Relaxed structures: Fm-3m Pt(100) on Fm-3m HgF2(111)

5 cells of Pt(100) on 3 of HgF2(111), with [001] along [10-1]; the film is strained by +3.5% and −0.5% in the plane and −2.2% along its normal. The learned potential PET-MAD placed the film on the substrate, for up to three pairs of terminations. DFT then relaxed up to 6 Å on each side of the interface, with the rest of the substrate held and the rest of the film rigid, and the same atoms of each slab alone.

The interface (F42Hg21Pt30), relaxed in r2SCAN+rVV10:
93
Lattice="3.9174 0 0 -1.9587 10.1776 0 0 0 46.08" pbc="T T F"
F -0.002 2.269 6.937
F 1.957 5.662 6.937
F -0.002 9.054 6.937
Hg 3.915 0.006 7.695
Hg 1.956 3.399 7.695
Hg -0.002 6.792 7.695
F 1.956 1.136 8.496
F -0.003 4.528 8.496
F 1.956 7.921 8.496
F 3.914 0 10.135
F 1.955 3.393 10.135
F -0.004 6.785 10.135
Hg 1.958 1.13 10.904
Hg 0 4.522 10.904
Hg 1.958 7.915 10.904
F 0 2.262 11.708
F 1.959 5.654 11.708
F 0 9.047 11.708
F 1.959 1.131 13.307
F 0 4.523 13.307
F 1.959 7.916 13.307
Hg 0 2.262 14.107
Hg 1.959 5.654 14.107
Hg 0 9.047 14.107
F 0 0 14.907
F 1.959 3.393 14.907
F 0 6.785 14.907
F 0 2.262 16.506
F 1.959 5.654 16.506
F 0 9.047 16.506
Hg 0 0 17.305
Hg 1.959 3.393 17.305
Hg 0 6.785 17.305
F 1.959 1.131 18.105
F 0 4.523 18.105
F 1.959 7.916 18.105
F 0 0 19.704
F 1.959 3.393 19.704
F 0 6.785 19.704
Hg 1.959 1.131 20.504
Hg 0 4.523 20.504
Hg 1.959 7.916 20.504
F 0 2.262 21.304
F 1.959 5.654 21.304
F 0 9.047 21.304
F 1.966 1.143 22.907
F -0.013 4.516 22.918
F 1.966 7.927 22.894
Hg -0.019 2.267 23.701
Hg 1.961 5.656 23.678
Hg 0.015 9.059 23.668
F 0.028 0.017 24.511
F 0.015 6.813 24.488
F 1.914 3.368 24.558
F 1.991 5.673 26.035
F -0.075 2.239 26.145
F 0.037 9.088 26.072
Hg 0.101 6.804 26.842
Hg 1.868 3.404 26.91
Hg -1.943 10.173 26.86
F -0.051 4.577 27.587
F 2.08 7.901 27.608
F 1.889 1.118 27.859
Pt 2.743 4.316 29.527
Pt 3.088 0.182 29.558
Pt 0.855 2.314 29.609
Pt -0.841 8.373 29.571
Pt 0.912 6.34 29.651
Pt 0.985 0.205 31.475
Pt 2.906 2.252 31.493
Pt 0.958 4.271 31.458
Pt -1.018 6.317 31.512
Pt 0.955 8.373 31.488
Pt 2.908 0.209 33.388
Pt 0.965 2.239 33.385
Pt 2.942 4.277 33.391
Pt 0.955 6.305 33.384
Pt -1.026 8.346 33.396
Pt 0.957 0.203 35.295
Pt 2.916 2.238 35.295
Pt 0.957 4.274 35.295
Pt -1.002 6.309 35.295
Pt 0.957 8.345 35.295
Pt 2.918 0.201 37.212
Pt 0.96 2.237 37.212
Pt 2.918 4.272 37.212
Pt 0.96 6.308 37.212
Pt -0.999 8.343 37.212
Pt 0.96 0.202 39.081
Pt 2.919 2.237 39.081
Pt 0.96 4.273 39.081
Pt -0.998 6.308 39.081
Pt 0.96 8.344 39.081

The strained slab of Fm-3m Pt(100) alone (Pt30), relaxed in r2SCAN+rVV10:
30
Lattice="3.9174 0 0 -1.9587 10.1776 0 0 0 23.04" pbc="T T F"
Pt 2.917 0.204 6.807
Pt 0.958 2.239 6.807
Pt 2.916 4.275 6.807
Pt 0.958 6.31 6.807
Pt -1 8.346 6.807
Pt 0.958 0.204 8.67
Pt 2.916 2.239 8.67
Pt 0.957 4.274 8.67
Pt -1.001 6.31 8.67
Pt 0.958 8.346 8.67
Pt 2.916 0.203 10.567
Pt 0.957 2.239 10.567
Pt 2.916 4.275 10.567
Pt 0.957 6.31 10.567
Pt -1.001 8.345 10.567
Pt 0.957 0.204 12.478
Pt 2.916 2.239 12.478
Pt 0.957 4.275 12.478
Pt -1.002 6.31 12.478
Pt 0.957 8.346 12.478
Pt 2.918 0.202 14.395
Pt 0.959 2.238 14.395
Pt 2.918 4.273 14.395
Pt 0.959 6.309 14.395
Pt -0.999 8.344 14.395
Pt 0.96 0.202 16.264
Pt 2.919 2.238 16.264
Pt 0.96 4.273 16.264
Pt -0.999 6.309 16.264
Pt 0.96 8.345 16.264
